Relaxed structures: Pbam Pb3O4(100) on F-43m GaAs(110)

2 cells of Pb3O4(100) on 3 of GaAs(110), with [001] along [1-1-2]; the film is strained by +0.6% and −1.0% in the plane and +0.1% along its normal. The learned potential PET-MAD placed the film on the substrate, for up to three pairs of terminations. DFT then relaxed up to 6 Å on each side of the interface, with the rest of the substrate held and the rest of the film rigid, and the same atoms of each slab alone.

The strained slab of Pbam Pb3O4(100) alone (56 O and 42 Pb atoms), relaxed in r2SCAN+rVV10:
98
Lattice="3.9949 5.6497 0 -7.9899 5.6497 0 0 0 35.84" pbc="T T F"
O 0.24 0.749 6.702
O 2.237 3.574 6.702
O -4.421 6.163 6.759
O -2.423 8.988 6.759
Pb -5.991 7.274 7.639
Pb -3.994 10.099 7.639
Pb -1.462 1.953 7.717
Pb 0.535 4.778 7.717
Pb -4.564 4.145 7.755
Pb -2.567 6.97 7.756
O 0.428 2.735 8.739
O 2.425 5.56 8.739
O -6.224 5.319 8.822
O -4.227 8.145 8.822
O -2.231 2.498 10
O -0.234 5.323 10.001
O -3.507 5.517 10.101
O -1.509 8.342 10.101
Pb -0.441 1.234 11.066
Pb 1.556 4.059 11.065
Pb -1.957 4.422 11.106
Pb 0.041 7.247 11.106
Pb -5.468 4.785 11.152
Pb -3.471 7.61 11.153
O -0.399 3.323 12.111
O 1.599 6.148 12.111
O -3.667 3.513 12.215
O -1.67 6.337 12.215
O 0.33 0.676 13.396
O 2.327 3.501 13.396
O -4.392 6.145 13.505
O -2.395 8.97 13.505
Pb -1.469 1.953 14.458
Pb 0.528 4.778 14.458
Pb -5.947 7.241 14.51
Pb -3.95 10.066 14.51
Pb -4.435 4.056 14.567
Pb -2.437 6.881 14.567
O 0.488 2.688 15.518
O 2.486 5.513 15.518
O -6.228 5.327 15.626
O -4.231 8.152 15.626
O -2.233 2.509 16.806
O -0.236 5.334 16.806
O -3.507 5.517 16.91
O -1.509 8.342 16.91
Pb -0.44 1.234 17.863
Pb 1.558 4.058 17.863
Pb -1.952 4.421 17.92
Pb 0.046 7.245 17.92
Pb -5.463 4.782 17.969
Pb -3.465 7.607 17.969
O -0.399 3.323 18.927
O 1.599 6.148 18.927
O -3.667 3.513 19.031
O -1.67 6.337 19.031
O 0.33 0.676 20.212
O 2.327 3.501 20.212
O -4.392 6.145 20.321
O -2.395 8.97 20.321
Pb -1.469 1.953 21.274
Pb 0.528 4.778 21.274
Pb -5.947 7.241 21.327
Pb -3.95 10.066 21.327
Pb -4.435 4.056 21.383
Pb -2.437 6.881 21.383
O 0.488 2.688 22.334
O 2.486 5.513 22.334
O -6.228 5.327 22.442
O -4.231 8.152 22.442
O -2.233 2.509 23.622
O -0.236 5.334 23.622
O -3.507 5.517 23.726
O -1.509 8.342 23.726
Pb -0.424 1.227 24.713
Pb 1.573 4.051 24.713
Pb -1.944 4.421 24.726
Pb 0.053 7.246 24.726
Pb -5.47 4.788 24.757
Pb -3.473 7.613 24.757
O -0.401 3.328 25.747
O 1.597 6.152 25.747
O -3.667 3.518 25.841
O -1.669 6.343 25.841
O 0.326 0.69 27.037
O 2.323 3.515 27.037
O -4.334 6.107 27.097
O -2.336 8.932 27.097
Pb -1.344 1.866 28.104
Pb -4.423 4.051 28.092
Pb 0.654 4.691 28.104
Pb -2.426 6.875 28.092
Pb -5.899 7.21 28.226
Pb -3.901 10.035 28.226
O 0.51 2.676 29.093
O -6.128 5.253 29.143
O 2.507 5.501 29.093
O -4.13 8.078 29.143
